Relaxed structures from a DFT study of a single Cu adatom on Cu(110) under 1.5% of biaxial tension

They can include metastable forms and reference structures, such as a clean host or a free molecule. Learned potentials proposed many of the starting structures, and made any amorphous part.

A clean slab (Cu84), relaxed in r2SCAN+rVV10 with the first 36 atoms held:
84
Lattice="10.222 0 0 0 10.842 0 0 0 23.1" pbc="T T F"
Cu 0 0 2
Cu 2.555 0 2
Cu 5.111 0 2
Cu 7.667 0 2
Cu 0 3.614 2
Cu 2.555 3.614 2
Cu 5.111 3.614 2
Cu 7.667 3.614 2
Cu 0 7.228 2
Cu 2.555 7.228 2
Cu 5.111 7.228 2
Cu 7.667 7.228 2
Cu 1.278 1.807 3.259
Cu 3.833 1.807 3.259
Cu 6.389 1.807 3.259
Cu 8.944 1.807 3.259
Cu 1.278 5.421 3.259
Cu 3.833 5.421 3.259
Cu 6.389 5.421 3.259
Cu 8.944 5.421 3.259
Cu 1.278 9.035 3.259
Cu 3.833 9.035 3.259
Cu 6.389 9.035 3.259
Cu 8.944 9.035 3.259
Cu 0 0 4.518
Cu 2.555 0 4.518
Cu 5.111 0 4.518
Cu 7.667 0 4.518
Cu 0 3.614 4.518
Cu 2.555 3.614 4.518
Cu 5.111 3.614 4.518
Cu 7.667 3.614 4.518
Cu 0 7.228 4.518
Cu 2.555 7.228 4.518
Cu 5.111 7.228 4.518
Cu 7.667 7.228 4.518
Cu 1.278 1.807 5.755
Cu 3.833 1.807 5.755
Cu 6.389 1.807 5.755
Cu 8.944 1.807 5.755
Cu 1.278 5.421 5.755
Cu 3.833 5.421 5.755
Cu 6.389 5.421 5.755
Cu 8.944 5.421 5.755
Cu 1.278 9.035 5.755
Cu 3.833 9.035 5.755
Cu 6.389 9.035 5.755
Cu 8.944 9.035 5.755
Cu 0 0 6.979
Cu 2.555 0 6.979
Cu 5.111 0 6.979
Cu 7.667 0 6.979
Cu 0 3.614 6.979
Cu 2.555 3.614 6.979
Cu 5.111 3.614 6.979
Cu 7.667 3.614 6.979
Cu 0 7.228 6.979
Cu 2.555 7.228 6.979
Cu 5.111 7.228 6.979
Cu 7.667 7.228 6.979
Cu 1.278 1.807 8.278
Cu 3.833 1.807 8.278
Cu 6.389 1.807 8.278
Cu 8.944 1.807 8.278
Cu 1.278 5.421 8.278
Cu 3.833 5.421 8.278
Cu 6.389 5.421 8.278
Cu 8.944 5.421 8.278
Cu 1.278 9.035 8.278
Cu 3.833 9.035 8.278
Cu 6.389 9.035 8.278
Cu 8.944 9.035 8.278
Cu 0 0 9.384
Cu 2.555 0 9.384
Cu 5.111 0 9.384
Cu 7.667 0 9.384
Cu 0 3.614 9.384
Cu 2.555 3.614 9.384
Cu 5.111 3.614 9.384
Cu 7.667 3.614 9.384
Cu 0 7.228 9.384
Cu 2.555 7.228 9.384
Cu 5.111 7.228 9.384
Cu 7.667 7.228 9.384

A clean slab (Cu84), relaxed in PBEsol with the first 36 atoms held:
84
Lattice="10.2312 0 0 0 10.8518 0 0 0 23.1208" pbc="T T F"
Cu 0 0 2.002
Cu 2.558 0 2.002
Cu 5.116 0 2.002
Cu 7.673 0 2.002
Cu 0 3.617 2.002
Cu 2.558 3.617 2.002
Cu 5.116 3.617 2.002
Cu 7.673 3.617 2.002
Cu 0 7.234 2.002
Cu 2.558 7.234 2.002
Cu 5.116 7.234 2.002
Cu 7.673 7.234 2.002
Cu 1.279 1.809 3.262
Cu 3.837 1.809 3.262
Cu 6.394 1.809 3.262
Cu 8.952 1.809 3.262
Cu 1.279 5.426 3.262
Cu 3.837 5.426 3.262
Cu 6.394 5.426 3.262
Cu 8.952 5.426 3.262
Cu 1.279 9.043 3.262
Cu 3.837 9.043 3.262
Cu 6.394 9.043 3.262
Cu 8.952 9.043 3.262
Cu 0 0 4.522
Cu 2.558 0 4.522
Cu 5.116 0 4.522
Cu 7.673 0 4.522
Cu 0 3.617 4.522
Cu 2.558 3.617 4.522
Cu 5.116 3.617 4.522
Cu 7.673 3.617 4.522
Cu 0 7.234 4.522
Cu 2.558 7.234 4.522
Cu 5.116 7.234 4.522
Cu 7.673 7.234 4.522
Cu 1.279 1.809 5.759
Cu 3.837 1.809 5.759
Cu 6.394 1.809 5.759
Cu 8.952 1.809 5.759
Cu 1.279 5.426 5.759
Cu 3.837 5.426 5.759
Cu 6.394 5.426 5.759
Cu 8.952 5.426 5.759
Cu 1.279 9.043 5.759
Cu 3.837 9.043 5.759
Cu 6.394 9.043 5.759
Cu 8.952 9.043 5.759
Cu 0 0 6.982
Cu 2.558 0 6.982
Cu 5.116 0 6.982
Cu 7.673 0 6.982
Cu 0 3.617 6.982
Cu 2.558 3.617 6.982
Cu 5.116 3.617 6.982
Cu 7.673 3.617 6.982
Cu 0 7.234 6.982
Cu 2.558 7.234 6.982
Cu 5.116 7.234 6.982
Cu 7.673 7.234 6.982
Cu 1.279 1.809 8.282
Cu 3.837 1.809 8.282
Cu 6.394 1.809 8.282
Cu 8.952 1.809 8.282
Cu 1.279 5.426 8.282
Cu 3.837 5.426 8.282
Cu 6.394 5.426 8.282
Cu 8.952 5.426 8.282
Cu 1.279 9.043 8.282
Cu 3.837 9.043 8.282
Cu 6.394 9.043 8.282
Cu 8.952 9.043 8.282
Cu 0 0 9.385
Cu 2.558 0 9.385
Cu 5.116 0 9.385
Cu 7.673 0 9.385
Cu 0 3.617 9.385
Cu 2.558 3.617 9.385
Cu 5.116 3.617 9.385
Cu 7.673 3.617 9.385
Cu 0 7.234 9.385
Cu 2.558 7.234 9.385
Cu 5.116 7.234 9.385
Cu 7.673 7.234 9.385

A clean slab (Cu84), relaxed in RPBE with the first 36 atoms held:
84
Lattice="10.545 0 0 0 11.1846 0 0 0 23.83" pbc="T T F"
Cu 0 0 2.063
Cu 2.636 0 2.063
Cu 5.272 0 2.063
Cu 7.909 0 2.063
Cu 0 3.728 2.063
Cu 2.636 3.728 2.063
Cu 5.272 3.728 2.063
Cu 7.909 3.728 2.063
Cu 0 7.456 2.063
Cu 2.636 7.456 2.063
Cu 5.272 7.456 2.063
Cu 7.909 7.456 2.063
Cu 1.318 1.864 3.362
Cu 3.954 1.864 3.362
Cu 6.591 1.864 3.362
Cu 9.227 1.864 3.362
Cu 1.318 5.592 3.362
Cu 3.954 5.592 3.362
Cu 6.591 5.592 3.362
Cu 9.227 5.592 3.362
Cu 1.318 9.32 3.362
Cu 3.954 9.32 3.362
Cu 6.591 9.32 3.362
Cu 9.227 9.32 3.362
Cu 0 0 4.66
Cu 2.636 0 4.66
Cu 5.272 0 4.66
Cu 7.909 0 4.66
Cu 0 3.728 4.66
Cu 2.636 3.728 4.66
Cu 5.272 3.728 4.66
Cu 7.909 3.728 4.66
Cu 0 7.456 4.66
Cu 2.636 7.456 4.66
Cu 5.272 7.456 4.66
Cu 7.909 7.456 4.66
Cu 1.318 1.864 5.937
Cu 3.954 1.864 5.937
Cu 6.591 1.864 5.937
Cu 9.227 1.864 5.937
Cu 1.318 5.592 5.937
Cu 3.954 5.592 5.937
Cu 6.591 5.592 5.937
Cu 9.227 5.592 5.937
Cu 1.318 9.32 5.937
Cu 3.954 9.32 5.937
Cu 6.591 9.32 5.937
Cu 9.227 9.32 5.937
Cu 0 0 7.2
Cu 2.636 0 7.2
Cu 5.272 0 7.2
Cu 7.909 0 7.2
Cu 0 3.728 7.2
Cu 2.636 3.728 7.2
Cu 5.272 3.728 7.2
Cu 7.909 3.728 7.2
Cu 0 7.456 7.2
Cu 2.636 7.456 7.2
Cu 5.272 7.456 7.2
Cu 7.909 7.456 7.2
Cu 1.318 1.864 8.541
Cu 3.954 1.864 8.541
Cu 6.591 1.864 8.541
Cu 9.227 1.864 8.541
Cu 1.318 5.592 8.541
Cu 3.954 5.592 8.541
Cu 6.591 5.592 8.541
Cu 9.227 5.592 8.541
Cu 1.318 9.32 8.541
Cu 3.954 9.32 8.541
Cu 6.591 9.32 8.541
Cu 9.227 9.32 8.541
Cu 0 0 9.681
Cu 2.636 0 9.681
Cu 5.272 0 9.681
Cu 7.909 0 9.681
Cu 0 3.728 9.681
Cu 2.636 3.728 9.681
Cu 5.272 3.728 9.681
Cu 7.909 3.728 9.681
Cu 0 7.456 9.681
Cu 2.636 7.456 9.681
Cu 5.272 7.456 9.681
Cu 7.909 7.456 9.681
